Relaxed structures from a DFT study of SiCl2 adsorbed on hydroxylated anatase TiO2(001), with 4.7 terminal OH per nm²

They can include metastable forms and reference structures, such as a clean host or a free molecule. Learned potentials proposed many of the starting structures, and made any amorphous part.

A slab (Cl2H12O78SiTi36), relaxed in r2SCAN+rVV10 with the first 63 atoms held:
129
Lattice="11.3252 0 0 0 11.3252 0 0 0 33" pbc="T T F"
H 8.209 0.358 5
H 1.219 0.565 5.51
H 5.074 3.08 5.616
O 7.602 0.597 5.709
H 11.316 2.146 5.725
O 0.296 0.587 5.818
O 3.492 0.589 5.821
H 3.692 1.567 5.768
H 7.426 2.144 5.76
O 11.254 3.138 5.788
O 4.137 3.077 5.883
O 7.269 3.125 5.881
O 0.017 5.879 6.621
O 3.733 5.895 6.627
O 7.56 5.909 6.598
O 11.28 9.149 6.622
O 3.805 9.166 6.598
O 7.571 9.197 6.658
Ti 11.31 4.165 7.205
Ti 3.755 10.856 7.22
Ti 7.536 10.867 7.233
Ti 3.772 4.221 7.28
Ti 7.527 4.213 7.252
Ti 11.322 10.812 7.269
Ti -0.001 7.499 7.414
Ti 3.772 7.538 7.405
Ti 7.549 7.511 7.417
O 9.453 11.131 7.65
O 5.666 11.151 7.643
O 1.909 3.917 7.657
O 9.411 4.004 7.693
O 5.644 4.198 7.778
O 5.663 7.532 7.775
O 9.434 7.519 7.785
O 1.884 7.566 7.78
O 1.871 10.9 7.752
O 3.765 3.738 9.233
O 7.541 3.722 9.218
O 11.323 3.737 9.187
O 7.551 11.246 9.197
O 11.315 11.25 9.237
O 3.781 11.277 9.204
O 3.774 7.502 9.328
O 7.546 7.479 9.333
O 11.324 7.494 9.337
Ti 1.874 3.714 9.639
Ti 9.431 3.734 9.633
Ti 5.655 11.305 9.639
Ti 9.438 11.298 9.65
Ti 5.659 3.75 9.663
Ti 1.887 7.501 9.727
Ti 5.658 7.518 9.728
Ti 9.437 7.51 9.728
Ti 1.89 11.271 9.658
O 1.877 1.839 10.058
O 5.665 1.846 10.059
O 9.434 1.844 10.06
O 1.883 5.615 10.093
O 5.657 5.631 10.125
O 9.435 5.617 10.103
O 1.894 9.389 10.119
O 5.66 9.404 10.093
O 9.427 9.398 10.096
O 5.655 11.299 11.631
O 1.865 3.716 11.673
O 5.672 3.724 11.693
O 9.432 3.733 11.68
O 1.904 7.493 11.714
O 5.638 7.513 11.714
O 9.432 7.519 11.678
O 1.889 11.289 11.651
O 9.43 11.302 11.652
Ti 9.432 1.867 12.019
Ti 1.892 9.4 12.017
Ti 5.649 9.413 12.006
Ti 9.432 9.41 12.002
Ti 1.906 1.832 12.056
Ti 5.634 1.836 12.056
Ti 1.893 5.585 12.083
Ti 5.647 5.596 12.091
Ti 9.432 5.621 12.066
O 3.771 9.438 12.435
O 7.543 9.419 12.418
O 11.322 9.41 12.421
O 3.77 1.831 12.516
O 7.577 1.784 12.533
O 11.288 1.781 12.531
O 0.01 5.636 12.541
O 7.531 5.644 12.546
O 3.77 5.618 12.601
O 5.665 1.648 14.041
O 1.875 1.66 14.045
O 9.434 5.981 14.001
O 9.432 9.382 13.999
O 1.881 9.456 14.012
O 5.66 9.465 14.004
O 9.433 1.94 14.229
O 1.858 5.675 14.168
O 5.681 5.677 14.175
Ti 3.771 9.437 14.317
Ti 7.544 9.427 14.286
Ti 11.321 9.424 14.288
Ti 7.559 1.481 14.406
Ti 11.305 1.479 14.403
Ti 11.321 6.061 14.449
Ti 3.77 1.445 14.478
Ti 3.773 6.024 14.531
Ti 7.546 6.062 14.454
O 0.055 7.73 15.03
O 3.764 7.712 15.034
O 7.485 7.733 15.027
O 11.255 11.15 14.998
O 7.612 11.151 15
O 3.767 11.088 15.104
O 3.782 2.515 15.928
O 0.467 2.672 15.987
O 7.063 2.675 15.985
O 8.06 5.01 16
O 10.813 5.012 16.001
H 1.434 2.718 16.084
H 6.097 2.719 16.091
H 3.773 3.506 16.07
H 0.09 3.609 16.075
H 7.441 3.61 16.079
O 3.78 5.055 16.139
Si 9.435 5.169 16.856
H 3.551 5.495 16.962
Cl 9.436 6.964 17.806
Cl 9.437 3.678 18.247

A slab (Cl2H12O78SiTi36), relaxed in r2SCAN+rVV10 with the first 63 atoms held:
129
Lattice="11.3252 0 0 0 11.3252 0 0 0 33" pbc="T T F"
H 8.209 0.358 5
H 1.219 0.565 5.51
H 5.074 3.08 5.616
O 7.602 0.597 5.709
H 11.316 2.146 5.725
O 0.296 0.587 5.818
O 3.492 0.589 5.821
H 3.692 1.567 5.768
H 7.426 2.144 5.76
O 11.254 3.138 5.788
O 4.137 3.077 5.883
O 7.269 3.125 5.881
O 0.017 5.879 6.621
O 3.733 5.895 6.627
O 7.56 5.909 6.598
O 11.28 9.149 6.622
O 3.805 9.166 6.598
O 7.571 9.197 6.658
Ti 11.31 4.165 7.205
Ti 3.755 10.856 7.22
Ti 7.536 10.867 7.233
Ti 3.772 4.221 7.28
Ti 7.527 4.213 7.252
Ti 11.322 10.812 7.269
Ti -0.001 7.499 7.414
Ti 3.772 7.538 7.405
Ti 7.549 7.511 7.417
O 9.453 11.131 7.65
O 5.666 11.151 7.643
O 1.909 3.917 7.657
O 9.411 4.004 7.693
O 5.644 4.198 7.778
O 5.663 7.532 7.775
O 9.434 7.519 7.785
O 1.884 7.566 7.78
O 1.871 10.9 7.752
O 3.765 3.738 9.233
O 7.541 3.722 9.218
O 11.323 3.737 9.187
O 7.551 11.246 9.197
O 11.315 11.25 9.237
O 3.781 11.277 9.204
O 3.774 7.502 9.328
O 7.546 7.479 9.333
O 11.324 7.494 9.337
Ti 1.874 3.714 9.639
Ti 9.431 3.734 9.633
Ti 5.655 11.305 9.639
Ti 9.438 11.298 9.65
Ti 5.659 3.75 9.663
Ti 1.887 7.501 9.727
Ti 5.658 7.518 9.728
Ti 9.437 7.51 9.728
Ti 1.89 11.271 9.658
O 1.877 1.839 10.058
O 5.665 1.846 10.059
O 9.434 1.844 10.06
O 1.883 5.615 10.093
O 5.657 5.631 10.125
O 9.435 5.617 10.103
O 1.894 9.389 10.119
O 5.66 9.404 10.093
O 9.427 9.398 10.096
O 5.648 11.291 11.612
O 1.862 3.721 11.668
O 5.663 3.721 11.696
O 9.446 3.732 11.683
O 1.905 7.495 11.711
O 5.641 7.512 11.717
O 9.421 7.518 11.679
O 1.901 11.296 11.664
O 9.435 11.302 11.653
Ti 5.64 1.825 12.044
Ti 9.438 1.866 12.035
Ti 1.897 9.405 12.017
Ti 5.649 9.413 12.007
Ti 9.429 9.411 12.002
Ti 1.913 1.848 12.058
Ti 1.891 5.593 12.081
Ti 5.638 5.592 12.085
Ti 9.424 5.62 12.066
O 3.774 9.436 12.439
O 7.541 9.428 12.424
O 11.322 9.403 12.415
O 3.767 1.844 12.531
O 7.578 1.797 12.512
O 11.315 1.766 12.534
O 0.004 5.641 12.537
O 7.521 5.636 12.549
O 3.767 5.621 12.593
O 5.68 1.466 13.976
O 9.427 5.972 14.004
O 1.878 9.443 14.007
O 9.436 9.371 13.999
O 5.66 9.489 14.011
O 1.885 1.795 14.114
O 9.434 1.895 14.184
O 1.853 5.693 14.162
O 5.666 5.661 14.191
Ti 3.772 9.445 14.323
Ti 7.543 9.424 14.294
Ti 11.322 9.403 14.28
Ti 7.554 1.447 14.391
Ti 0.013 1.464 14.404
Ti 11.318 6.05 14.44
Ti 3.794 1.458 14.486
Ti 3.776 6.029 14.524
Ti 7.537 6.052 14.453
O 0.048 7.717 15.033
O 3.763 7.725 15.026
O 7.478 7.724 15.024
O 7.651 11.13 15.033
O 11.28 11.141 14.994
O 3.722 11.103 15.11
O 4.212 2.556 15.871
O 6.948 2.653 15.89
H 5.948 2.676 15.961
H 3.942 3.51 16.024
H 7.326 3.566 16.04
O 8.049 4.989 15.988
O 10.817 4.97 15.988
H 0.009 3.508 16.105
O 3.71 5.043 16.118
O 0.173 2.511 16.158
H 3.018 5.267 16.749
Si 9.429 5.144 16.823
H 10.933 2.217 16.887
Cl 9.451 6.911 17.818
Cl 9.4 3.633 18.23
